Relaxed structures: In0.75Ga0.25P/InP on In0.75Ga0.25P(110)

Each layer is strained to the substrate's lattice, and an alloy is one quasirandom cell.

A superlattice of the two layers (Ga8In56P64), relaxed in r2SCAN:
128
Lattice="8.1642 0 0 0 11.546 0 0 0 33.2104" pbc="T T T"
In 8.162 0.013 1.021
P 2.043 4.299 0.996
P 6.115 4.288 1.018
In 4.081 5.773 1.019
P 6.12 10.071 1.02
In 4.079 0.014 1.078
In 8.159 5.773 1.059
P 2.038 10.069 1.058
P 0 1.475 3.095
In 2.058 2.934 3.127
In 6.099 8.644 3.117
P 4.071 1.388 3.237
In 6.097 2.937 3.168
P 4.078 7.129 3.169
P 8.162 7.171 3.197
In 2.059 8.646 3.165
P 2.041 4.524 5.119
Ga 4.062 5.833 5.144
P 6.02 10.2 5.114
In 0.018 11.531 5.134
P 6.122 4.56 5.153
Ga 0.02 5.841 5.151
P 2.141 10.116 5.243
Ga 4.065 11.539 5.164
P 4.082 1.397 7.07
In 2.06 2.93 7.102
In 6.103 2.936 7.115
P 3.986 7.235 7.071
P 0.101 7.264 7.063
In 6.109 8.649 7.11
Ga 2.064 8.65 7.122
P 8.163 1.481 7.154
P 2.044 9.973 9.113
P 2.053 4.314 9.21
P 6.115 4.345 9.208
In 0.02 5.815 9.189
In 4.067 5.813 9.19
P 6.126 10.059 9.212
In 0.023 11.527 9.193
In 4.064 11.527 9.197
P 0.009 1.452 11.267
In 2.06 2.923 11.318
In 6.103 2.928 11.319
P 4.083 7.144 11.35
In 2.06 8.652 11.301
In 6.107 8.65 11.314
P 4.07 1.367 11.36
P 0.003 7.175 11.353
P 2.044 4.518 13.302
P 6.126 4.547 13.313
Ga 0.022 5.834 13.3
Ga 4.067 5.825 13.308
P 6.024 10.205 13.306
In 0.021 11.538 13.325
Ga 4.069 11.543 13.308
P 2.144 10.12 13.385
P 4.084 1.406 15.207
P 3.988 7.222 15.233
P 0.103 7.262 15.203
P 0.002 1.491 15.346
In 2.064 2.938 15.296
In 6.104 2.942 15.29
Ga 2.068 8.638 15.255
In 6.108 8.641 15.292
P 2.045 9.968 17.238
In 0.023 5.82 17.327
In 4.062 11.513 17.313
P 2.048 4.317 17.412
P 6.12 4.357 17.383
In 4.065 5.819 17.367
P 6.126 10.06 17.389
In 0.028 11.511 17.365
P 4.078 1.389 19.429
In 2.04 8.671 19.435
P 0.007 1.39 19.469
In 2.042 2.877 19.49
In 6.125 2.88 19.451
P 0.002 7.189 19.466
P 4.083 7.201 19.487
In 6.128 8.668 19.5
In 0.002 0.006 21.59
In 4.082 0.008 21.565
P 2.042 4.291 21.59
P 6.123 4.281 21.57
In 4.084 5.768 21.578
In 8.163 5.767 21.569
P 2.041 10.073 21.555
P 6.124 10.078 21.599
P 0 1.413 23.696
P 4.081 1.407 23.685
In 2.042 2.888 23.698
In 6.121 2.887 23.689
P 0 7.178 23.681
P 4.082 7.179 23.686
In 2.041 8.66 23.669
In 6.122 8.658 23.695
In 4.08 0 25.798
P 2.041 4.299 25.802
P 6.122 4.298 25.798
In -0.001 5.777 25.799
In 4.081 5.777 25.799
P 2.04 10.063 25.789
P 6.122 10.068 25.802
In 0 11.544 25.798
P 4.08 1.406 27.914
P 8.163 1.412 27.903
In 2.041 2.889 27.907
In 6.12 2.889 27.908
P 4.081 7.182 27.91
P 8.163 7.181 27.915
In 2.04 8.66 27.906
In 6.121 8.659 27.908
In 4.079 0 30.031
P 2.04 4.299 30.013
P 6.12 4.297 30.02
In 4.08 5.779 30.024
In 8.162 5.777 30.032
P 2.038 10.066 30.021
P 6.121 10.07 30.011
In 8.163 11.545 30.006
P 8.162 1.403 32.112
In 2.039 2.881 32.112
In 6.12 2.88 32.123
P 4.08 7.196 32.132
In 2.035 8.67 32.141
In 6.123 8.67 32.121
P 4.079 1.399 32.153
P 8.161 7.183 32.152
